Relaxed crystal structures

Nb3Te4 (P63/m), relaxed in r2SCAN:
{"group": "P6_3/m", "cell": {"a": 10.808, "c": 3.663}, "sites": [["Nb", "6h", 0.4888, 0.1013, 0.25], ["Te", "2c", "1/3", "2/3", 0.25], ["Te", "6h", 0.3388, 0.2741, 0.25]]}

Nb2VTe4 (C2/m), relaxed in r2SCAN:
{"group": "I2/m", "cell": {"a": 6.81, "b": 3.77, "c": 13.313, "beta": 91.22}, "sites": [["V", "2a", 0, 0, 0], ["Nb", "4i", 0.9291, 0, 0.255], ["Te", "4i", 0.3386, 0, 0.3608], ["Te", "4i", 0.347, 0, 0.8993]]}

Nb2VS4 (P21/m), relaxed in r2SCAN:
{"group": "P2_1/m", "cell": {"a": 9.592, "b": 3.41, "c": 9.578, "beta": 121.14}, "sites": [["V", "2e", 0.4833, 0.25, 0.1241], ["Nb", "2e", 0.8842, 0.25, 0.3722], ["Nb", "2e", 0.6295, 0.25, 0.5179], ["S", "2e", 0.3375, 0.25, 0.6667], ["S", "2e", 0.3421, 0.25, 0.2843], ["S", "2e", 0.6885, 0.25, 0.0531], ["S", "2e", 0.9504, 0.25, 0.6603]]}

Nb2VS4 (Pnnm), relaxed in r2SCAN:
{"group": "Pnnm", "cell": {"a": 5.8, "b": 12.511, "c": 3.332}, "sites": [["V", "2a", 0, 0, 0], ["Nb", "4g", -0.0078, 0.2519, 0], ["S", "4g", 0.3254, 0.1248, 0], ["S", "4g", 0.3229, 0.3787, 0]]}

BiNb11Te16 (Pm), relaxed in r2SCAN:
{"group": "Pm", "cell": {"a": 10.766, "b": 7.439, "c": 11.104, "beta": 119.59}, "sites": [["Bi", "1a", 0.4753, 0, 0.0784], ["Nb", "1b", 0.4927, 0.5, 0.0967], ["Nb", "1a", 0.8983, 0, 0.3921], ["Nb", "1b", 0.8974, 0.5, 0.3934], ["Nb", "1a", 0.6151, 0, 0.5171], ["Nb", "1b", 0.6157, 0.5, 0.512], ["Nb", "2c", 0.5117, 0.2943, 0.8918], ["Nb", "2c", 0.0989, 0.2505, 0.6099], ["Nb", "2c", 0.3875, 0.2505, 0.4946], ["Te", "1a", 0.3401, 0, 0.6761], ["Te", "1b", 0.3264, 0.5, 0.6571], ["Te", "1a", 0.3381, 0, 0.2933], ["Te", "1b", 0.342, 0.5, 0.2848], ["Te", "1a", 0.7248, 0, 0.0434], ["Te", "1b", 0.7373, 0.5, 0.0733], ["Te", "1a", 0.9354, 0, 0.6587], ["Te", "1b", 0.9316, 0.5, 0.6566], ["Te", "2c", 0.6684, 0.2533, 0.3392], ["Te", "2c", 0.6621, 0.2559, 0.7213], ["Te", "2c", 0.2595, 0.2801, 0.9163], ["Te", "2c", 0.0625, 0.2493, 0.3433]]}

CoNb11As4Te12 (Pm), relaxed in r2SCAN:
{"group": "Pm", "cell": {"a": 10.472, "b": 7.229, "c": 10.435, "beta": 120.2}, "sites": [["Co", "1a", 0.4978, 0, 0.1089], ["Nb", "1b", 0.5057, 0.5, 0.1231], ["Nb", "1a", 0.8778, 0, 0.3821], ["Nb", "1b", 0.8741, 0.5, 0.3783], ["Nb", "1a", 0.623, 0, 0.4923], ["Nb", "1b", 0.6256, 0.5, 0.4931], ["Nb", "2c", 0.496, 0.2575, 0.8692], ["Nb", "2c", 0.1272, 0.2414, 0.621], ["Nb", "2c", 0.3754, 0.2491, 0.5024], ["As", "1a", 0.3369, 0, 0.6686], ["As", "1b", 0.3302, 0.5, 0.6604], ["Te", "1a", 0.3302, 0, 0.2772], ["Te", "1b", 0.3327, 0.5, 0.2779], ["Te", "1a", 0.7101, 0, 0.0515], ["Te", "1b", 0.7223, 0.5, 0.0485], ["Te", "1a", 0.9505, 0, 0.6737], ["Te", "1b", 0.9561, 0.5, 0.6733], ["As", "2c", 0.6646, 0.2468, 0.3267], ["Te", "2c", 0.67, 0.2502, 0.7166], ["Te", "2c", 0.2865, 0.2451, 0.951], ["Te", "2c", 0.0499, 0.25, 0.3278]]}

MnNb11As2Te14 (Pm), relaxed in r2SCAN:
{"group": "Pm", "cell": {"a": 10.526, "b": 7.386, "c": 10.651, "beta": 120.28}, "sites": [["Mn", "1a", 0.4755, 0, 0.1031], ["Nb", "1b", 0.4834, 0.5, 0.0999], ["Nb", "1a", 0.8951, 0, 0.3779], ["Nb", "1b", 0.8959, 0.5, 0.3808], ["Nb", "1a", 0.6262, 0, 0.5176], ["Nb", "1b", 0.6289, 0.5, 0.5174], ["Nb", "2c", 0.4894, 0.2688, 0.8647], ["Nb", "2c", 0.1252, 0.2447, 0.6109], ["Nb", "2c", 0.3892, 0.2491, 0.5082], ["As", "1a", 0.3388, 0, 0.6672], ["As", "1b", 0.3319, 0.5, 0.6546], ["Te", "1a", 0.3388, 0, 0.2901], ["Te", "1b", 0.3422, 0.5, 0.2886], ["Te", "1a", 0.6989, 0, 0.0466], ["Te", "1b", 0.7153, 0.5, 0.0512], ["Te", "1a", 0.9512, 0, 0.6593], ["Te", "1b", 0.9575, 0.5, 0.6636], ["Te", "2c", 0.6654, 0.25, 0.3312], ["Te", "2c", 0.6789, 0.2512, 0.7332], ["Te", "2c", 0.2696, 0.2505, 0.9341], ["Te", "2c", 0.0587, 0.2498, 0.3235]]}

TiNb4S9 (P63/mmc), relaxed in LDA:
{"group": "P6_3/mmc", "cell": {"a": 9.834, "c": 11.969}, "sites": [["Nb", "2a", 0, 0, 0], ["Nb", "2b", 0, 0, 0.25], ["Ti", "2c", "1/3", "2/3", 0.25], ["Ti", "2d", "1/3", "2/3", 0.75], ["Nb", "12j", 0.3377, 0.0039, 0.25], ["S", "12k", 0.1141, 0.2282, 0.1193], ["S", "12k", 0.4439, 0.8878, 0.1214], ["S", "12k", 0.7762, 0.5524, 0.1213]]}

AlTi2Nb26S48 (P-31m), relaxed in r2SCAN:
{"group": "P-31m", "cell": {"a": 11.598, "c": 12.395}, "sites": [["Al", "1b", 0, 0, 0.5], ["Ti", "2d", "1/3", "2/3", 0.5], ["Nb", "2c", "1/3", "2/3", 0], ["Nb", "2e", 0, 0, 0.2495], ["Nb", "4h", "1/3", "2/3", 0.2543], ["Nb", "6k", 0.5073, 0, 0.2542], ["Nb", "12l", 0.3323, 0.1699, 0.2543], ["S", "6k", 0.1673, 0, 0.1297], ["S", "6k", 0.6685, 0, 0.1269], ["S", "12l", 0.5001, 0.166, 0.1279], ["S", "6k", 0.1651, 0, 0.3811], ["S", "6k", 0.6673, 0, 0.3811], ["S", "12l", 0.4999, 0.1661, 0.3805]]}

Sc2TaNb20S40 (P-1), relaxed in r2SCAN:
{"group": "P-1", "cell": {"a": 8.874, "b": 11.626, "c": 12.641, "alpha": 90.02, "beta": 90.11, "gamma": 70.88}, "sites": [["Ta", "1a", 0, 0, 0], ["Sc", "2i", 0.8021, 0.7995, 0.4996], ["Nb", "2i", 0.0059, -0.0038, 0.2452], ["Nb", "2i", 0.401, 0.9032, 0.2438], ["Nb", "2i", 0.8019, 0.7966, 0.2419], ["Nb", "2i", 0.2003, 0.6992, 0.2437], ["Nb", "2i", 0.6013, 0.5958, 0.2449], ["Nb", "2i", -0.0086, 0.497, 0.2437], ["Nb", "2i", 0.4057, 0.3971, 0.2441], ["Nb", "2i", 0.7943, 0.3007, 0.2448], ["Nb", "2i", 0.2054, 0.1973, 0.2421], ["Nb", "2i", 0.5998, 0.104, 0.244], ["S", "2i", -0.0004, 0.1663, 0.1186], ["S", "2i", 0.4028, 0.0669, 0.1214], ["S", "2i", 0.8009, 0.966, 0.1186], ["S", "2i", 0.2034, 0.8655, 0.1168], ["S", "2i", 0.5995, 0.7647, 0.1237], ["S", "2i", 0.0012, 0.6632, 0.1227], ["S", "2i", 0.3985, 0.5653, 0.1225], ["S", "2i", 0.7969, 0.4652, 0.1214], ["S", "2i", 0.1996, 0.3671, 0.1243], ["S", "2i", 0.5996, 0.2664, 0.1204], ["S", "2i", 0.001, 0.1655, 0.3661], ["S", "2i", 0.4031, 0.0666, 0.3695], ["S", "2i", 0.8019, 0.9659, 0.3661], ["S", "2i", 0.2049, 0.8646, 0.3657], ["S", "2i", 0.6003, 0.766, 0.3682], ["S", "2i", 0.0011, 0.6643, 0.3679], ["S", "2i", 0.3984, 0.5657, 0.3668], ["S", "2i", 0.7983, 0.4642, 0.3691], ["S", "2i", 0.1998, 0.3656, 0.3677], ["S", "2i", 0.6011, 0.2658, 0.3692]]}

Sc2TaNb20S40 (P-1), relaxed in LDA:
{"group": "P-1", "cell": {"a": 8.693, "b": 11.388, "c": 12.223, "alpha": 90.01, "beta": 90.05, "gamma": 70.91}, "sites": [["Ta", "1a", 0, 0, 0], ["Sc", "2i", 0.8018, 0.7982, 0.4996], ["Nb", "2i", 0.0051, -0.0036, 0.2446], ["Nb", "2i", 0.4007, 0.9014, 0.2425], ["Nb", "2i", 0.8012, 0.7965, 0.2408], ["Nb", "2i", 0.2018, 0.6985, 0.2424], ["Nb", "2i", 0.5989, 0.5971, 0.2416], ["Nb", "2i", -0.0059, 0.4975, 0.2398], ["Nb", "2i", 0.4038, 0.3987, 0.2409], ["Nb", "2i", 0.7935, 0.3017, 0.2429], ["Nb", "2i", 0.205, 0.1981, 0.2411], ["Nb", "2i", 0.5982, 0.1043, 0.2422], ["S", "2i", -0.001, 0.1701, 0.1158], ["S", "2i", 0.4013, 0.0663, 0.1151], ["S", "2i", 0.7961, 0.9657, 0.1157], ["S", "2i", 0.2069, 0.8624, 0.1137], ["S", "2i", 0.6001, 0.7651, 0.1164], ["S", "2i", 0.0013, 0.6649, 0.1155], ["S", "2i", 0.3988, 0.5653, 0.1147], ["S", "2i", 0.7969, 0.4659, 0.1143], ["S", "2i", 0.2005, 0.3662, 0.1159], ["S", "2i", 0.5995, 0.2664, 0.1136], ["S", "2i", -0.0021, 0.1666, 0.3685], ["S", "2i", 0.4039, 0.065, 0.3712], ["S", "2i", 0.7999, 0.9678, 0.3686], ["S", "2i", 0.2036, 0.8643, 0.3702], ["S", "2i", 0.5978, 0.7645, 0.3698], ["S", "2i", 0.003, 0.6625, 0.3689], ["S", "2i", 0.4, 0.5649, 0.3696], ["S", "2i", 0.799, 0.4656, 0.3701], ["S", "2i", 0.1997, 0.3685, 0.3683], ["S", "2i", 0.599, 0.2672, 0.3714]]}
